Relaxed structures from a DFT study of one Na atom on free-standing graphene with a divacancy

They can include metastable forms and reference structures, such as a clean host or a free molecule. Learned potentials proposed many of the starting structures, and made any amorphous part.

A slab (C70Na), relaxed in r2SCAN+rVV10:
71
Lattice="14.7285 0 0 -7.3642 12.7552 0 0 0 14" pbc="T T F"
C 9.188 0.39 6.05
C 9.127 1.806 6.047
C 0.437 2.197 6.05
C 7.906 2.505 6.049
C 10.328 2.54 6.047
C 7.917 3.932 6.05
C 10.363 3.948 6.047
C 9.148 4.655 6.049
C -3.073 6.015 6.05
C 5.68 11.277 6.049
C 0.619 12.408 6.05
C 12.97 0.016 6.053
C 4.29 0.295 6.062
C 6.743 0.348 6.052
C 11.628 0.463 6.057
C 1.682 1.478 6.052
C 13.835 1.513 6.053
C 4.231 1.707 6.059
C 6.694 1.771 6.052
C 11.52 1.852 6.051
C 2.947 2.316 6.06
C 5.456 2.461 6.056
C 12.777 2.453 6.057
C 0.531 3.711 6.057
C 2.993 3.782 6.061
C -1.891 3.864 6.055
C 5.468 3.888 6.057
C -0.64 4.519 6.055
C 1.776 4.484 6.06
C 4.236 4.567 6.061
C 6.698 4.636 6.055
C 11.62 4.603 6.05
C -0.599 5.956 6.054
C 1.835 5.953 6.06
C 4.288 6.027 6.062
C 6.73 6.075 6.057
C 9.177 6.071 6.052
C -1.815 6.684 6.052
C 0.632 6.681 6.056
C 3.074 6.728 6.061
C 10.434 6.741 6.051
C 5.526 6.802 6.061
C 7.961 6.799 6.056
C -1.786 8.101 6.053
C 0.664 8.12 6.055
C -4.259 8.153 6.056
C 3.126 8.188 6.06
C 8.001 8.237 6.059
C 5.585 8.272 6.061
C -3.001 8.808 6.055
C -0.555 8.823 6.053
C 1.894 8.867 6.056
C 9.253 8.892 6.062
C 4.369 8.974 6.06
C 6.831 9.045 6.06
C -2.967 10.216 6.058
C -5.415 10.302 6.066
C -0.545 10.251 6.053
C 1.906 10.295 6.054
C 4.415 10.439 6.057
C 6.924 10.558 6.051
C -4.158 10.904 6.062
C -1.765 10.95 6.055
C 0.668 10.984 6.052
C 3.131 11.049 6.055
C -6.473 11.242 6.058
C -4.266 12.293 6.066
C -1.826 12.366 6.056
C 3.072 12.46 6.055
C -5.609 12.739 6.058
Na 14.723 0.001 7.953

A slab (C70Na), relaxed in r2SCAN+rVV10:
71
Lattice="14.7285 0 0 -7.3642 12.7552 0 0 0 14" pbc="T T F"
C 12.985 0.02 5.871
C 4.287 0.295 5.924
C 6.742 0.347 5.91
C 9.187 0.388 5.891
C 11.632 0.46 5.872
C 1.681 1.466 5.901
C 13.839 1.498 5.871
C 4.23 1.705 5.915
C 6.693 1.772 5.909
C 9.125 1.806 5.893
C 11.52 1.852 5.877
C 0.443 2.19 5.884
C 2.945 2.311 5.906
C 5.455 2.46 5.912
C 7.905 2.505 5.902
C 10.324 2.542 5.888
C 12.781 2.451 5.872
C 0.532 3.703 5.885
C 2.993 3.778 5.899
C -1.89 3.866 5.883
C 5.468 3.888 5.908
C 7.916 3.932 5.905
C 10.362 3.948 5.893
C -0.637 4.517 5.884
C 1.778 4.48 5.891
C 4.236 4.566 5.903
C 6.697 4.636 5.908
C 11.621 4.603 5.891
C 9.146 4.656 5.902
C -3.072 6.016 5.901
C -0.598 5.955 5.89
C 1.836 5.951 5.89
C 4.289 6.027 5.899
C 6.73 6.075 5.908
C 9.176 6.072 5.909
C -1.814 6.683 5.899
C 0.633 6.68 5.89
C 3.075 6.727 5.892
C 10.434 6.742 5.911
C 5.527 6.802 5.903
C 7.961 6.8 5.911
C -1.787 8.101 5.909
C 0.665 8.119 5.894
C -4.26 8.154 5.921
C 3.128 8.188 5.889
C 8.002 8.238 5.914
C 5.588 8.273 5.899
C -3.002 8.808 5.922
C -0.555 8.823 5.904
C 1.895 8.866 5.89
C 9.252 8.894 5.924
C 4.372 8.974 5.891
C 6.835 9.048 5.906
C -2.969 10.217 5.93
C -5.42 10.305 5.929
C -0.546 10.251 5.909
C 1.907 10.294 5.89
C 4.423 10.442 5.885
C 6.934 10.565 5.901
C -4.16 10.904 5.935
C -1.765 10.95 5.922
C 0.668 10.984 5.899
C 3.133 11.047 5.884
C -6.472 11.25 5.916
C 5.689 11.276 5.884
C -4.271 12.295 5.929
C -1.828 12.366 5.921
C 0.618 12.407 5.901
C 3.07 12.457 5.883
C -5.615 12.734 5.916
Na 12.808 1.107 8.129

A slab (C70Na), relaxed in r2SCAN+rVV10:
71
Lattice="14.7285 0 0 -7.3642 12.7552 0 0 0 14" pbc="T T F"
C 12.978 0.022 5.922
C 4.287 0.294 5.908
C 6.742 0.347 5.914
C 9.188 0.388 5.924
C 11.63 0.459 5.925
C 1.682 1.46 5.905
C 13.827 1.48 5.91
C 4.231 1.705 5.907
C 6.693 1.771 5.912
C 9.124 1.805 5.921
C 11.515 1.847 5.919
C 0.438 2.176 5.894
C 2.946 2.31 5.906
C 12.774 2.444 5.904
C 5.455 2.46 5.908
C 7.905 2.505 5.916
C 10.325 2.539 5.92
C 0.533 3.702 5.904
C 2.995 3.778 5.908
C -1.896 3.861 5.911
C 5.468 3.888 5.909
C 7.915 3.932 5.914
C 10.359 3.947 5.918
C -0.64 4.519 5.912
C 1.78 4.482 5.912
C 4.237 4.567 5.91
C 6.697 4.637 5.912
C 11.615 4.604 5.919
C 9.145 4.656 5.916
C -3.075 6.016 5.919
C -0.599 5.958 5.921
C 1.836 5.954 5.919
C 4.289 6.028 5.915
C 6.73 6.076 5.913
C 9.174 6.073 5.915
C -1.817 6.685 5.92
C 0.633 6.682 5.922
C 3.076 6.73 5.92
C 10.432 6.743 5.916
C 5.527 6.805 5.915
C 7.959 6.802 5.914
C -1.789 8.102 5.919
C 0.664 8.121 5.925
C -4.261 8.155 5.914
C 3.128 8.191 5.925
C 8 8.241 5.914
C 5.588 8.277 5.919
C -3.004 8.809 5.914
C -0.556 8.824 5.922
C 1.895 8.868 5.927
C 9.25 8.895 5.913
C 4.372 8.979 5.924
C 6.833 9.053 5.917
C -2.97 10.217 5.911
C -5.421 10.306 5.912
C -0.546 10.251 5.919
C 1.907 10.296 5.927
C 4.422 10.447 5.926
C 6.933 10.571 5.917
C -4.16 10.904 5.909
C -1.766 10.95 5.913
C 0.668 10.984 5.923
C 3.133 11.049 5.928
C -6.473 11.251 5.914
C 5.687 11.287 5.923
C -4.27 12.294 5.909
C -1.828 12.366 5.91
C 0.618 12.407 5.92
C 3.072 12.459 5.928
C -5.616 12.73 5.911
Na -0.686 2.803 8.106

A slab (C70), relaxed in r2SCAN+rVV10:
70
Lattice="14.7285 0 0 -7.3642 12.7552 0 0 0 14" pbc="T T F"
C 1.771 0.019 6.964
C 4.292 0.301 6.974
C 6.745 0.348 7.001
C 9.188 0.386 7.023
C 11.63 0.452 7.018
C -0.871 1.544 6.997
C 1.689 1.474 6.968
C 4.233 1.71 6.973
C 6.699 1.771 7
C 9.134 1.801 7.029
C 11.531 1.845 7.031
C 0.43 2.201 6.981
C 2.953 2.32 6.966
C 5.462 2.463 6.982
C 7.913 2.502 7.015
C 10.339 2.534 7.036
C 12.787 2.457 7.018
C 0.531 3.718 6.984
C 2.997 3.784 6.966
C -1.887 3.868 7.017
C 5.473 3.887 6.977
C 7.922 3.929 7.007
C 10.371 3.944 7.029
C -0.638 4.522 7
C 1.777 4.489 6.973
C 4.236 4.567 6.966
C 6.703 4.633 6.986
C 11.623 4.604 7.023
C 9.153 4.651 7.015
C -3.073 6.016 7.011
C -0.6 5.963 6.998
C 1.835 5.954 6.976
C 4.288 6.027 6.964
C 6.734 6.072 6.976
C 9.179 6.067 7
C -1.818 6.689 7.004
C 0.628 6.684 6.988
C 3.074 6.728 6.969
C 10.435 6.739 7.001
C 5.526 6.802 6.966
C 7.961 6.793 6.982
C -1.792 8.105 6.997
C 0.659 8.122 6.991
C -4.261 8.151 6.987
C 3.126 8.188 6.976
C 8 8.234 6.972
C 5.585 8.267 6.966
C -3.009 8.812 6.989
C -0.561 8.827 6.996
C 1.889 8.869 6.988
C 9.249 8.887 6.974
C 4.364 8.971 6.973
C 6.83 9.037 6.966
C -2.978 10.222 6.98
C -5.426 10.299 6.966
C -0.551 10.254 6.997
C 1.9 10.292 6.998
C 4.409 10.435 6.984
C 6.931 10.555 6.968
C -4.169 10.91 6.968
C -1.772 10.955 6.989
C 0.662 10.984 7.004
C 3.129 11.046 7
C 8.232 11.211 6.964
C 5.673 11.281 6.981
C -4.268 12.304 6.966
C -1.826 12.369 6.987
C 0.617 12.407 7.011
C 3.07 12.454 7.017
C 5.591 12.736 6.997
